Relaxed structures: amorphous Si70Zr16Mg14 oxynitride with 69% N

A learned potential made each cell by melting and quenching, and DFT then relaxed it at 0 K.

A cell of the glass, with its volume free (Mg6N40O18Si29Zr7), relaxed in r2SCAN+rVV10:
100
Lattice="10.7758 0 0 0 10.7758 0 0 0 10.7758" pbc="T T T"
Si 4.018 2.177 0.283
N 5.764 2.349 0.339
N 5.248 5.744 0.39
O 7.229 8.989 0.519
Si 3.538 5.417 0.674
N 3.484 3.716 0.826
Si 5.673 9.244 0.772
N 1.994 9.619 0.812
Si 8.511 8.04 0.923
N 8.178 0.929 1.079
Si 0.16 9.881 1.106
Si 6.515 1.232 1.381
O 5.506 10.718 1.483
N 3.114 1.477 1.638
Mg 5.69 3.929 1.707
Si 5.888 6.67 1.711
N 9.865 8.727 1.688
N 7.662 6.727 1.852
N 5.024 8.143 1.854
Si 2.347 0.043 2.087
N 2.949 6.062 2.117
Si 2.726 3.072 2.229
Mg 2.864 8.066 2.164
N 0.659 0.157 2.429
O 1.199 3.428 2.45
O 9.527 2.875 2.475
Si 8.61 1.6 2.643
O 10.087 5.938 2.858
N 6.866 1.952 2.955
O 5.472 5.59 2.988
Mg 10.416 7.858 3.345
O 3.178 10.066 3.268
Si 3.799 5.445 3.414
Si 8.47 6.132 3.354
N 3.654 3.731 3.512
Mg 5.119 9.478 3.48
Zr 10.569 4.164 3.638
O 1.582 7.772 3.658
N 7.105 9.842 3.662
Si 0.126 0.232 4.04
N 9.282 0.706 4.017
N 8.324 4.664 4.219
N 8.61 7.453 4.415
Si 6.159 1.821 4.532
N 4.525 1.468 4.684
Si 7.244 8.465 4.674
N 5.634 7.973 4.821
Si 7.975 10.68 4.829
O 1.213 1.13 4.876
O 0.231 9.505 4.855
O 6.042 3.424 5.07
N 3.643 5.871 5.144
Si 1.59 8.493 5.081
N 1.145 4.419 5.338
Zr 3.048 0.457 5.498
Zr 3.983 3.45 5.518
Si 7.303 4.407 5.509
N 7.106 1.075 5.713
N 2.977 9.171 5.714
Si 5.11 6.789 5.846
Si 1.961 5.768 5.947
N 7.961 9.425 6.089
N 6.421 5.741 6.229
N 1.105 7.326 6.281
Mg 9.389 7.957 6.293
N 3.053 2.108 6.913
Mg 1.276 3.217 7.053
N 7.855 3.902 7.097
Si 3.712 8.78 7.21
N 4.531 7.307 7.392
O 4.672 10.116 7.372
Zr 6.743 10.585 7.385
O 2.412 5.247 7.481
Si 7.562 5.598 7.534
N 8.869 6.574 7.645
Si 1.008 7.995 7.943
O 10.418 8.986 7.956
O 5.776 1.585 8.1
Si 4.165 2.195 8.246
N 4.758 3.798 8.346
N 2.384 8.914 8.344
Zr 6.868 3.21 8.796
Zr 4.722 5.773 8.91
N 0.56 6.687 8.922
N 0.751 3.835 8.963
Si 1.607 5.342 8.976
O 6.808 5.354 8.994
N 8.202 10.621 8.985
Si 9.622 6.577 9.148
Si 9.456 9.445 9.291
N 3.495 1.416 9.618
Si 10.01 3.717 9.599
N 8.935 2.486 9.7
Zr 3.043 10.126 9.854
O 9.394 5.157 9.998
N 2.89 5.791 9.952
N 9.093 7.917 10.038
O 4.823 9.347 10.155
Si 8.907 0.857 10.276
N 10.309 10.551 10.388

A cell of the glass, with its volume free (Mg6N40O18Si30Zr6), relaxed in r2SCAN+rVV10:
100
Lattice="10.7194 0 0 0 10.7194 0 0 0 10.7194" pbc="T T T"
O 0.785 10.094 0.107
Zr 2.561 3.7 0.307
O 8.181 2.9 0.543
O 8.145 8.247 0.465
N 3.345 10.499 0.842
Si 7.091 4.225 0.875
Si 4.202 1.259 1.171
N 8.096 5.555 1.282
Si 3.214 6.19 1.284
N 3.989 4.744 1.432
Si 5.307 8.578 1.405
Si 1.719 10.304 1.419
O 5.725 0.865 1.58
N 3.992 7.646 1.825
N 8.862 10.545 1.78
Zr 7.551 1.575 1.854
Si 8.197 8.998 1.895
N 1.257 3.693 2.035
N 0.905 0.889 2.231
N 6.298 3.56 2.321
N 3.494 2.237 2.432
N 1.877 6.391 2.352
N 6.522 9.013 2.476
Si 4.509 3.725 2.636
O 1.778 9.113 2.579
Si 9.974 0.596 2.834
Si 1.764 2.272 2.882
Si 0.879 5.108 2.94
Si 8.589 6.043 2.861
Si 2.657 7.762 2.983
N 9.005 7.908 2.974
N 10.026 5.416 3.358
N 8.952 1.798 3.503
N 7.243 5.756 3.934
Si 6.458 4.206 3.993
Si 10.162 8.556 3.99
Si 6.303 9.504 4.111
O 10.326 10.184 4.052
N 4.71 4.428 4.195
O 4.69 9.927 4.216
N 1.552 2.136 4.554
O 1.456 4.909 4.553
N 3.195 7.514 4.555
N 7.26 0.023 4.875
Si 7.925 1.677 4.907
N 6.784 2.894 4.985
N 0.447 7.829 4.997
N 6.833 8.321 5.235
Mg 1.02 0.338 5.298
Mg 10.384 5.877 5.328
Si 7.16 6.626 5.442
Si 1.564 3.523 5.494
Si 1.993 8.101 5.61
Si 3.991 10.427 5.588
Zr 3.832 5.806 5.682
N 2.504 9.751 5.978
Mg 4.974 2.84 6.084
N 8.64 6.37 6.208
Si 7.462 9.616 6.21
O 8.754 1.686 6.343
N 2.956 3.954 6.315
O 5.807 6.036 6.263
N 4.703 0.848 6.495
O 9.058 9.422 6.536
N 0.231 3.504 6.599
O 2.067 7.031 6.829
Si 10.136 2.044 7.09
N 0.28 0.589 7.206
N 6.577 9.852 7.636
Si 8.553 5.748 7.745
Si 10.022 9.993 7.719
O 7.672 4.397 7.866
Si 5.53 0.469 7.988
Si 3.214 4.178 7.971
O 3.737 5.776 8.047
Mg 2.233 10.153 8.034
N 4.68 3.404 8.114
O 0.563 8.984 8.24
Si 0.223 4.026 8.295
Mg 5.866 5.216 8.351
O 9.898 2.69 8.634
N 10.083 5.448 8.593
N 7.782 6.912 8.845
O 4.137 10.663 8.837
N 1.794 3.943 8.949
N 6.365 1.527 9.012
Zr 1.852 6.984 8.951
Mg 7.921 2.891 9.128
N 9.237 9.852 9.239
Zr 7.336 8.844 9.313
N 2.825 8.578 9.436
Si 5.325 2.8 9.541
Si 10.633 9.076 9.912
Si 3.941 9.602 10.102
N 6.223 4.154 10.172
Zr 9.162 6.433 10.375
N 0.128 7.508 10.41
O 2.598 5.877 10.531
N 5.488 8.975 10.532
N 4.036 2.304 10.57

A cell of the glass, with its volume free (Mg6N40O18Si29Zr7), relaxed in r2SCAN+rVV10:
100
Lattice="10.5751 0 0 0 10.5751 0 0 0 10.5751" pbc="T T T"
Si 10.214 10.084 0.348
Si 4.214 2.065 0.381
N 4.893 9.199 0.443
O 8.661 10.218 0.565
Si 3.166 6.072 0.69
O 2.392 10.053 0.739
Si 5.622 4.629 0.847
N 8.701 6.348 0.916
Mg 6.082 7.547 0.915
O 4.521 3.452 1.149
N 4.802 6.057 1.136
Si 7.981 2.739 1.178
N 6.995 1.355 1.373
Si 3.798 9.903 1.62
N 4.244 0.966 1.669
N 7.08 4.159 1.739
Zr 1.331 8.102 1.686
O 9.524 2.687 1.842
O 0.28 10.133 1.857
N 2.024 6.155 1.975
Si 8.545 7.127 2.426
N 7.199 8.186 2.431
Si 5.74 1.2 2.463
N 10.123 7.78 2.831
O 3.074 8.938 2.784
O 5.704 10.331 3.202
Si 9.973 2.976 3.445
O 0.468 4.291 3.353
Si 7.537 4.538 3.381
Si 1.961 5.135 3.361
O 5.621 2.385 3.518
Si 6.832 9.247 3.669
Zr 10.093 10.134 3.72
N 3.306 4.261 3.847
N 8.239 6.062 3.789
N 8.47 3.358 4.123
O 8.185 10.033 4.111
Si 4.787 3.611 4.169
O 6.049 4.771 4.169
N 0.076 1.604 4.304
Zr 10.312 6.626 4.604
N 1.76 6.208 4.711
Mg 2.552 8.209 4.692
N 0.567 8.983 5.008
N 5.991 8.64 5.052
Zr 6.479 6.626 5.352
N 4.651 3.081 5.757
Si 0.737 1.774 5.88
O 7.28 1.215 6.12
Mg 8.391 3.065 6.094
Zr 3.016 4.863 6.052
N 4.66 6.265 6.087
N 1.436 3.351 6.222
Si 5.191 9.551 6.287
O 4.852 0.63 6.365
Si 5.811 2.014 6.382
N 9.604 7.359 6.38
N 3.57 8.851 6.479
Si 10.345 8.861 6.515
N 1.805 0.662 6.579
Mg 3.194 2.048 6.811
O 9.178 10.012 6.789
N 9.41 4.71 6.853
O 9.991 2.169 7.007
Si 3.879 7.217 7.249
Si 7.742 0.013 7.255
Si 0.159 3.759 7.315
Si 8.901 6.229 7.43
N 7.218 6.642 7.362
Si 2.296 9.824 7.357
N 6.433 9.469 7.533
N 2.448 6.355 7.557
N 6.444 3.033 7.662
N 0.946 8.834 7.742
N 3.514 3.628 8.168
Si 6.54 7.888 8.334
N 4.82 7.673 8.643
Si 5.101 3.519 8.719
N 7.871 0.797 8.757
Zr 1.126 7.118 8.818
N 3.069 10.036 8.904
N 0.6 3.705 8.967
N 9.612 6.455 8.988
Mg 9.834 1.847 9.091
Si 7.109 2.279 9.124
Si 2.265 3.566 9.4
N 5.425 1.987 9.683
O 5.8 4.594 9.75
Si 3.855 8.655 9.735
N 0.417 0.442 9.816
N 7.424 8.222 9.788
Si 2.077 0.444 9.986
N 8.311 3.031 10.073
N 2.662 2.052 10.215
Mg 9.487 4.728 10.233
Si 8.896 7.405 10.222
O 2.562 4.851 10.353
N 2.627 7.54 10.393
Zr 6.868 10.315 10.41
O 10.343 8.402 10.558

A cell of the glass, with its volume free (Mg6N40O18Si29Zr7), relaxed in r2SCAN+rVV10:
100
Lattice="10.6769 0 0 0 10.6769 0 0 0 10.6769" pbc="T T T"
Zr 9.247 2.323 0.087
N 9.174 8.835 0.144
N 1.868 9.524 0.085
N 10.437 0.649 0.336
N 8.81 5.802 0.255
Si 9.865 7.285 0.315
Si 4.56 7.333 0.384
Si 3.713 1.696 0.504
O 6.125 6.999 0.557
Si 2.824 4.478 0.698
O 8.102 0.62 1.237
Si 9.353 10.257 1.157
Mg 6.208 0.467 1.301
N 3.997 3.242 1.264
O 6.694 4.531 1.279
N 3.912 5.789 1.31
O 1.436 4.06 1.483
Si 2.796 9.612 1.484
O 3.925 8.349 1.568
N 3.608 0.466 1.726
Si 8.335 4.898 1.683
N 9.371 3.542 1.809
Si 5.075 4.493 1.869
N 0.034 7.218 1.851
Si 0.239 3.683 2.546
N 9.788 9.779 2.738
Si 0.334 8.632 2.835
N 8.452 5.949 2.978
N 1.944 9.219 2.959
Mg 3.518 7.052 3.088
Si 10.053 6.394 3.279
N 5.811 1.61 3.522
N 5.341 4.634 3.523
N 0.257 5.018 3.704
Zr 3.787 0.999 3.795
N 0.618 2.472 3.786
O 8.732 1.236 4.118
Zr 6.787 6.364 4.191
N 4.289 9.828 4.325
Si 5.588 3.225 4.393
N 10.437 7.797 4.365
N 7.279 8.453 4.394
O 4.946 7.201 4.459
Si 2.665 9.243 4.611
Zr 8.84 9.572 4.646
Si 7.17 1.51 4.668
Si 10.106 1.787 4.912
Si 0.55 3.889 4.96
N 2.42 7.542 4.966
O 4.107 2.766 5.14
N 6.967 3.045 5.32
O 2.018 4.259 5.506
Zr 5.692 9.038 5.586
N 2.14 10.5 5.585
N 7.109 0.154 5.728
Si 0.906 7.478 5.675
O 10.286 0.341 5.848
N 10.013 3.17 5.907
Mg 3.845 6.407 5.897
N 7.346 5.992 6.001
Si 3.207 3.534 6.375
Mg 8.235 4.087 6.494
O 0.304 6.298 6.676
Si 0.918 10.349 6.735
O 4.492 7.859 6.995
N 3.968 4.837 7.082
N 0.865 8.617 7.079
Si 7.019 0.438 7.413
Si 7.862 6.651 7.431
N 8.917 8.016 7.445
N 2.599 2.462 7.469
Si 10.457 7.447 7.838
O 6.332 1.853 7.852
N 6.046 9.805 7.924
O 8.386 0.224 8.297
N 8.371 5.244 8.318
N 1.165 0.227 8.366
Si 2.655 1.15 8.42
O 3.738 10.617 8.416
Si 5.128 7.704 8.46
N 6.746 7.277 8.59
Si 4.004 4.78 8.759
Mg 2.464 9.006 8.837
Mg 1.37 3.351 8.932
Zr 7.902 9.118 9.162
Si 6.031 2.449 9.35
N 5.398 3.989 9.321
O 4.561 6.3 9.266
N 10.571 6.747 9.423
Si 5.125 10.198 9.4
Si 9.653 5.182 9.457
N 10.246 3.641 9.588
N 2.641 4.614 9.73
N 4.338 8.566 9.711
Zr 6.75 5.503 9.879
N 2.334 1.601 10.114
O 7.443 2.741 10.079
Si 1.146 0.27 10.192
N 5.102 1.241 10.217
O 6.405 9.815 10.46

A cell of the glass, with its volume free (Mg6N40O18Si30Zr6), relaxed in r2SCAN+rVV10:
100
Lattice="10.5585 0 0 0 10.5585 0 0 0 10.5585" pbc="T T T"
N 10.423 3.721 0.017
Zr 4.178 0.734 0.122
O 2.073 0.758 0.121
O 0.551 7.25 0.419
Si 7.169 1.902 0.507
Mg 8.165 7.038 0.471
N 4.657 9.301 0.646
N 3.853 6.769 0.737
N 3.949 2.903 0.817
Mg 2.052 5.961 0.808
N 8.475 0.8 0.89
Si 8.978 4.07 0.873
Si 5.286 5.937 1.017
Si 8.092 9.697 1.006
Zr 1.592 3.147 1.166
O 6.313 7.217 1.45
Si 1.597 0.21 1.587
N 8.742 5.547 1.659
Si 0.168 8.066 1.845
O 1.361 9.187 1.784
N 9.229 8.779 1.878
N 6.175 1.929 2.024
Si 5.539 8.646 1.974
Si 5.025 3.259 2.112
N 0.501 1.338 2.152
Si 9.406 1.433 2.162
N 8.85 3.023 2.247
N 5.669 4.848 2.256
N 6.806 9.784 2.337
O 3.069 0.479 2.364
N 1.701 4.671 2.396
Si 9.346 5.987 3.143
N 0.253 6.884 3.124
Si 6.406 0.676 3.231
O 4.137 3.291 3.45
N 4.905 8.266 3.55
Si 1.483 5.723 3.69
Si 8.298 3.083 3.849
O 8.174 6.955 3.827
Mg 8.349 8.908 3.756
N 8.38 1.243 3.894
Si 3.277 0.353 3.997
Zr 6.752 5.446 3.965
N 4.959 0.852 4.227
N 9.108 4.618 4.306
N 2.668 6.679 4.408
Si 3.468 8.108 4.482
N 2.467 9.501 4.509
O 10.426 10.194 4.505
Si 4.219 2.388 4.756
N 6.914 3.464 4.806
N 2.669 1.689 4.891
N 6.875 9.473 5.149
Si 9.54 0.854 5.222
N 0.994 5.07 5.24
Si 5.728 8.247 5.15
N 10.427 2.337 5.478
O 6.184 6.633 5.487
Si 1.077 9.63 5.523
Si 10.205 4.11 5.597
Si 1.481 1.901 6.102
N 4.624 3.269 6.11
N 4.248 8.159 6.066
Zr 1.943 6.498 6.401
Si 6.339 3.212 6.465
N 0.498 8.337 6.484
Si 7.188 10.476 6.49
O 1.266 0.335 6.572
N 8.914 10.528 6.554
N 6.573 1.553 6.945
O 9.723 4.423 7.126
N 1.902 3.038 7.285
Si 3.484 3.664 7.307
O 3.452 5.339 7.287
Mg 5.245 6.236 7.347
Si 9.546 9.04 7.315
N 6.704 4.46 7.617
Mg 8.434 5.883 7.573
N 8.272 7.928 7.622
Mg 4.166 9.294 7.709
N 6.382 9.856 7.871
O 0.806 6.21 8.239
Si 5.835 0.857 8.374
O 4.202 0.511 8.562
O 4.278 3.16 8.643
Si 7.064 8.536 8.738
O 10.263 9.495 8.729
Zr 0.696 4.214 8.783
O 5.522 7.668 8.927
Zr 0.978 8.063 9.124
N 2.935 8.372 9.053
Si 6.904 4.536 9.364
O 7.948 5.804 9.488
N 6.111 1.28 9.947
Si 4.001 3.976 10.023
N 2.364 4.431 9.976
N 5.392 5.013 10.088
Si 4.16 7.997 10.16
N 7.654 8.837 10.24
N 7.662 3.43 10.473

A cell of the glass, with its volume free (Mg6N40O18Si29Zr7), relaxed in r2SCAN+rVV10:
100
Lattice="10.6461 0 0 0 10.6461 0 0 0 10.6461" pbc="T T T"
O 6.75 3.023 0.073
Si 4.396 9.806 0.142
N 5.709 8.69 0.234
N 0.203 2.172 0.42
Si 0.016 3.829 0.844
Si 1.262 9.709 0.778
N 8.519 0.771 0.891
N 4.153 4.979 1.087
N 2.062 0.543 1.226
N 8.324 8.434 1.235
Zr 6.952 10.112 1.21
Si 3.096 3.614 1.265
Si 1.603 6.134 1.277
N 10.542 6.425 1.313
N 1.504 4.365 1.626
Mg 6.774 7.013 1.623
Si 9.62 1.787 1.66
N 9.138 3.452 1.691
N 4.651 10.528 1.66
O 7.547 5.296 1.957
Si 3.362 0.761 2.31
N 0.496 9.241 2.276
N 3.691 2.462 2.528
Si 4.058 6.034 2.51
N 2.505 6.713 2.556
O 5.124 7.234 2.658
Zr 9.741 7.671 2.659
O 6.423 3.083 2.849
Si 7.876 3.974 2.853
Mg 4.574 9.037 3.135
N 10.211 1.385 3.161
O 6.501 9.683 3.214
Si 10.492 10.401 3.384
Si 4.94 3.247 3.519
N 4.329 4.856 3.72
O 3.096 10.414 3.729
Mg 1.418 5.433 3.815
O 7.723 7.292 3.778
N 9.098 9.513 4.094
Si 7.518 8.952 4.205
O 10.53 6.685 4.338
N 8.447 3.905 4.415
Mg 10.194 2.834 4.726
N 0.581 10.301 4.937
Si 2.206 9.948 5.092
O 1.155 4.036 5.168
N 5.042 3.112 5.314
Si 4.66 4.953 5.405
Si 7.278 6.843 5.421
O 2.601 8.334 5.352
N 6.944 8.506 5.718
Si 9.778 9.788 5.714
N 6.15 5.655 5.768
Si 10.184 6.831 5.953
N 3.273 5.654 6.191
Zr 7.644 4.131 6.259
N 8.631 6.199 6.271
O 2.561 0.151 6.365
N 5.221 0.128 6.485
Si 5.251 1.832 6.508
Si 1.764 4.725 6.539
Si 2.436 7.183 6.543
O 10.09 8.39 6.458
N 8.651 0.062 6.586
O 9.467 2.797 6.639
N 0.954 6.282 6.72
Si 8.588 1.575 7.35
N 6.867 2.124 7.3
Zr 6.771 9.838 7.319
N 4.064 2.11 7.785
N 1.794 3.804 7.931
O 2.631 8.103 7.927
Zr 3.397 0.146 8.106
Mg 8 6.547 8.214
O 6.547 7.961 8.302
O 7.904 4.581 8.416
Mg 10.503 3.212 8.506
Si 3.223 3.353 8.703
N 9.195 1.642 8.901
O 1.785 0.877 9.112
N 4.709 4.134 9.059
Zr 5.787 2.24 9.226
N 5.038 0.212 9.543
N 4.237 6.848 9.536
N 9.39 7.246 9.479
Si 2.752 7.611 9.54
O 8.161 9.815 9.558
Si 5.793 7.53 9.677
Si 9.279 0.428 10.016
N 10.177 4.611 10.045
Si 4.85 5.364 10.185
Si 10.536 6.273 10.187
N 1.613 6.551 10.197
N 6.462 6.077 10.322
N 2.884 2.82 10.402
Si 9.151 8.655 10.355
N 10.505 9.818 10.356
Zr 7.953 4.525 10.48
N 2.764 9.072 10.506
Si 1.718 1.588 10.567
